Relaxed surfaces of KSr5Mn6O18 (P63/mcm)

Miller indices refer to the conventional cell with roughly a = 9.4 Å, c = 9.1 Å. A slab's termination, or an adsorbate's site, needn't be the most stable one. Unless it was free, the lattice is the bulk crystal's, which may come from another functional.

A (10-10) slab (4 K, 24 Mn, 72 O and 20 Sr atoms), relaxed in r2SCAN with the first 50 atoms held:
120
Lattice="9.0425 0 0 0 9.4442 0 0 0 31.9178" pbc="T T F"
O 2.261 3.841 13.037
O 6.782 5.603 13.037
O 0 2.305 13.167
O 4.521 2.305 13.167
O 0 7.14 13.167
O 4.521 7.14 13.167
O 6.782 0.844 13.33
O 2.261 8.6 13.33
O 0 0 14.563
O 4.521 0 14.563
Sr 2.261 1.623 14.563
Mn 5.528 1.571 14.563
Mn 8.035 1.571 14.563
O 6.782 2.959 14.563
K 0 4.722 14.563
K 4.521 4.722 14.563
O 2.261 6.485 14.563
Sr 6.782 7.821 14.563
Mn 1.007 7.873 14.563
Mn 3.514 7.873 14.563
O 6.782 0.844 15.796
O 2.261 8.6 15.796
O 0 2.305 15.959
O 4.521 2.305 15.959
O 0 7.14 15.959
O 4.521 7.14 15.959
O 2.261 3.841 16.09
O 6.782 5.603 16.09
Sr 6.782 3.173 17.247
Sr 2.261 6.271 17.247
Sr 0 0 17.289
Sr 4.521 0 17.289
O 2.261 1.715 17.305
Mn 1.007 3.147 17.292
Mn 3.514 3.147 17.292
Mn 5.528 6.297 17.292
Mn 8.035 6.297 17.292
O 6.782 7.729 17.305
O 0 4.722 17.355
O 4.521 4.722 17.355
O 2.261 3.851 18.538
O 6.782 5.593 18.538
O 0 2.361 18.653
O 4.521 2.361 18.653
O 0 7.083 18.653
O 4.521 7.083 18.653
O 6.782 0.871 18.767
O 2.261 8.573 18.767
O 0 0 19.951
O 4.521 0 19.951
O 0.243 2.427 7.968
O 4.764 7.017 7.968
O 6.87 0.802 8.063
O 2.349 8.642 8.064
Mn 8.202 1.61 8.966
Mn 3.681 7.834 8.966
O 6.837 2.987 9.137
O 2.316 6.457 9.137
O 4.509 0.073 9.155
O 9.03 9.37 9.155
Sr 2.25 1.401 9.302
Mn 5.686 1.512 9.295
Sr 0.014 4.581 9.324
Sr 4.535 4.862 9.324
Mn 1.165 7.931 9.295
Sr 6.771 8.043 9.302
O 4.439 2.489 10.255
O 8.96 6.955 10.254
O 8.994 2.251 10.526
O 2.214 3.841 10.532
O 6.734 5.603 10.532
O 4.472 7.193 10.526
O 6.645 0.831 10.583
O 2.123 8.612 10.584
O 2.291 1.712 11.831
Mn 3.51 3.155 11.838
O 9.014 4.689 11.775
O 4.492 4.755 11.775
Mn 8.032 6.289 11.837
O 6.812 7.732 11.831
Sr 8.964 0.02 11.928
Mn 1.005 3.122 11.871
Mn 5.526 6.322 11.872
Sr 4.443 9.424 11.928
Sr 6.789 3.151 11.964
Sr 2.268 6.293 11.964
Sr 4.435 4.716 19.922
Sr 8.954 4.729 19.921
Sr 2.277 1.554 19.991
Mn 5.54 1.573 19.986
Mn 8.047 1.563 20.018
O 6.801 2.998 19.985
O 2.28 6.446 19.985
Mn 1.019 7.871 19.986
Mn 3.526 7.881 20.018
Sr 6.799 7.89 19.991
O 2.099 3.978 21.193
O 6.622 5.467 21.194
O 6.756 0.896 21.258
O 4.484 2.553 21.347
O 9.006 6.89 21.348
O 2.235 8.549 21.258
O 9.004 2.331 21.471
O 4.483 7.113 21.471
Mn 1.204 3.257 22.483
Sr 6.817 3.273 22.515
Sr 2.296 6.172 22.515
Mn 5.725 6.188 22.484
O 2.346 1.821 22.67
O 0.008 4.634 22.731
O 4.53 4.809 22.73
O 6.869 7.624 22.669
K 4.593 0.019 22.767
K 0.069 9.426 22.767
Mn 3.74 3.102 22.907
Mn 8.261 6.343 22.907
O 2.395 3.962 23.712
O 6.916 5.483 23.713
O 4.755 2.406 23.976
O 0.234 7.038 23.976

A (10-10) slab (4 K, 24 Mn, 72 O and 20 Sr atoms, net moment 0.9 μB), relaxed in r2SCAN with the first 48 atoms held:
120
Lattice="9.0425 0 0 0 9.4442 0 0 0 31.7553" pbc="T T F"
O 2.261 3.841 13.037
O 6.782 5.603 13.037
O 0 2.305 13.167
O 4.521 2.305 13.167
O 0 7.14 13.167
O 4.521 7.14 13.167
O 6.782 0.844 13.33
O 2.261 8.6 13.33
O 0 0 14.563
O 4.521 0 14.563
Sr 2.261 1.623 14.563
Mn 5.528 1.571 14.563
Mn 8.035 1.571 14.563
O 6.782 2.959 14.563
K 0 4.722 14.563
K 4.521 4.722 14.563
O 2.261 6.485 14.563
Sr 6.782 7.821 14.563
Mn 1.007 7.873 14.563
Mn 3.514 7.873 14.563
O 6.782 0.844 15.796
O 2.261 8.6 15.796
O 0 2.305 15.959
O 4.521 2.305 15.959
O 0 7.14 15.959
O 4.521 7.14 15.959
O 2.261 3.841 16.09
O 6.782 5.603 16.09
Sr 6.782 3.173 17.247
Sr 2.261 6.271 17.247
Sr 0 0 17.289
Sr 4.521 0 17.289
O 2.261 1.715 17.305
Mn 1.007 3.147 17.292
Mn 3.514 3.147 17.292
Mn 5.528 6.297 17.292
Mn 8.035 6.297 17.292
O 6.782 7.729 17.305
O 0 4.722 17.355
O 4.521 4.722 17.355
O 2.261 3.851 18.538
O 6.782 5.593 18.538
O 0 2.361 18.653
O 4.521 2.361 18.653
O 0 7.083 18.653
O 4.521 7.083 18.653
O 6.782 0.871 18.767
O 2.261 8.573 18.767
O 6.782 0.843 7.948
O 2.261 8.599 7.948
O 0.183 2.464 8.101
O 4.338 2.464 8.101
O 4.705 6.979 8.102
O 8.859 6.979 8.102
Mn 5.511 1.609 8.989
Mn 8.053 1.609 8.989
O 6.782 3.031 9.023
O 2.261 6.412 9.023
Mn 0.99 7.834 8.989
Mn 3.531 7.834 8.989
O 0 -0.001 9.164
O 4.521 -0.001 9.164
Sr 2.261 1.408 9.206
Sr 0 4.721 9.228
Sr 4.521 4.721 9.228
Sr 6.782 8.035 9.206
O 6.782 0.936 10.355
O 2.261 8.507 10.355
O 2.261 3.816 10.527
O 6.782 5.628 10.527
O 4.612 2.319 10.551
O 8.952 2.319 10.551
O 0.091 7.125 10.552
O 4.43 7.125 10.552
Sr 0.001 0 11.824
Sr 4.52 0 11.824
O 2.261 1.703 11.822
Mn 1.002 3.137 11.84
Mn 3.519 3.137 11.84
O 0 4.722 11.762
O 4.521 4.722 11.762
Mn 5.524 6.307 11.841
Mn 8.04 6.307 11.841
O 6.782 7.742 11.822
Sr 6.782 3.128 11.865
Sr 2.261 6.316 11.865
Sr 0.066 4.7 19.841
Sr 4.455 4.7 19.841
Sr 6.782 7.932 19.933
Sr 2.261 1.536 19.963
Mn 5.531 1.571 20.003
Mn 8.033 1.571 20.003
O 6.782 3.019 19.985
O 2.261 6.425 19.972
Mn 1.01 7.878 19.994
Mn 3.512 7.878 19.994
O 0.003 9.442 19.971
O 4.518 9.442 19.971
O 6.782 0.877 21.258
O 2.261 3.915 21.278
O 6.782 5.573 21.348
O 2.261 8.552 21.259
O 4.612 2.387 21.447
O 8.952 2.387 21.447
O 0.078 7.057 21.461
O 4.444 7.057 21.461
Sr 6.782 3.264 22.432
Sr 2.261 6.13 22.424
Mn 1.058 3.221 22.641
Mn 3.463 3.221 22.641
Mn 5.584 6.194 22.601
Mn 7.98 6.194 22.601
K 0.009 0.008 22.655
K 4.513 0.008 22.655
O 2.261 1.788 22.726
O 4.527 4.742 22.738
O 9.036 4.742 22.738
O 6.782 7.637 22.713
O 2.261 3.969 23.827
O 6.782 5.469 23.809

A (10-11) slab (4 K, 24 Mn, 72 O and 20 Sr atoms, net moment 3.1 μB), relaxed in r2SCAN with the first 45 atoms held:
120
Lattice="9.4442 0 0 4.7221 12.1927 0 0 0 27.602" pbc="T T F"
Mn 7.869 4.129 11.687
O 8.573 2.363 11.771
O 3.851 2.21 11.94
O 7.681 8.383 11.856
Sr 12.543 8.383 11.856
Mn 3.147 0.444 12.024
O 7.027 10.996 12.337
O 11.862 10.996 12.337
O 9.444 4.834 12.409
Sr 4.722 4.877 12.361
Mn 6.294 9.312 12.696
O 5.566 7.556 12.77
Sr 6.271 1.343 12.898
O 1.715 1.383 12.855
Mn 11.019 5.623 13.038
O 10.326 7.359 12.988
O 2.361 3.963 13.372
O 7.083 3.963 13.372
O 4.722 10.059 13.372
K 9.444 10.059 13.372
Mn 3.147 2.303 13.706
O 3.841 0.567 13.756
Sr 7.895 6.583 13.846
O 3.007 6.544 13.889
O 8.6 0.371 13.974
Mn 12.595 10.806 14.048
O 4.722 3.092 14.335
Sr 9.444 3.049 14.383
O 7.027 9.123 14.407
O 11.862 9.123 14.407
Mn 11.019 7.482 14.72
O 10.315 5.716 14.804
Sr 6.345 11.736 14.888
O 11.207 11.736 14.888
O 5.593 5.563 14.973
Mn 6.297 3.797 15.057
O 2.305 2.156 15.37
O 7.14 2.156 15.37
Sr 4.722 8.231 15.394
O 9.444 8.187 15.442
Mn 7.873 0.473 15.729
O 13.322 10.909 15.803
Sr 3.173 4.697 15.931
O 7.729 4.736 15.888
O 8.563 10.712 16.021
O 3.862 5.475 7.79
O 2.291 2.269 7.989
Sr 7.851 0.101 8.055
Mn 2.875 4.009 8.117
O 5.522 11.587 8.062
O 9.706 8.653 8.154
O 8.059 12.122 8.188
O 6.863 2.395 8.4
Mn 1.885 0.601 8.575
Sr 4.852 8.758 8.709
O 11.098 4.998 8.821
O 10.457 11.001 8.864
Sr 6.324 4.966 8.976
Mn 10.995 9.192 9.014
O 12.075 7.695 9.176
O 9.336 1.506 9.338
O 6.952 7.629 9.275
Sr 4.784 1.594 9.578
Mn 3.14 5.978 9.602
O 3.746 3.942 9.651
O 12.578 10.278 9.727
Mn 7.855 2.333 9.924
O 8.529 4.057 9.914
Sr 8.083 10.026 9.869
O 4.745 6.565 10.231
K 9.406 6.666 10.209
O 2.179 0.654 10.304
O 7.047 0.624 10.377
Mn 11.089 11.148 10.644
O 10.42 9.322 10.693
Sr 1.403 3.197 10.858
O 6.384 3.256 10.883
O 5.572 9.23 10.901
Mn 6.341 7.442 10.99
O 9.416 11.863 11.223
O 2.429 5.805 11.289
O 7.047 5.781 11.358
Sr 4.692 12.055 11.508
Mn 7.867 9.011 16.053
K 4.677 1.179 16.381
O 9.437 1.236 16.395
O 7.058 7.332 16.396
O 11.827 7.324 16.468
Sr 10.882 9.908 16.735
O 5.604 3.899 16.847
Mn 6.326 5.655 16.783
O 6.408 9.898 16.9
O 10.23 3.894 16.976
Mn 1.594 1.892 17.123
O 2.289 0.263 17.384
Sr 9.362 6.436 17.353
O 4.723 6.531 17.484
O 7.18 0.257 17.568
O 8.524 9.036 17.844
Sr 7.877 3.05 17.919
Mn 7.778 10.77 17.876
O 2.875 2.929 18.05
Mn 3.129 7.11 18.131
O 3.812 9.168 18.079
Sr 4.836 11.595 18.29
O 7.155 5.577 18.395
O 2.372 5.501 18.455
Mn 10.876 3.916 18.599
O 9.541 11.532 18.559
O 10.161 2.106 18.72
Sr 6.303 8.094 18.803
O 11.095 8.208 18.883
Mn 11.005 12.187 19.043
O 6.821 10.523 19.32
K 4.772 4.285 19.4
O 9.683 4.339 19.638
Mn 12.383 9.1 19.598
O 6.242 1.469 19.712
O 12.009 10.936 19.792
O 3.822 7.592 19.927
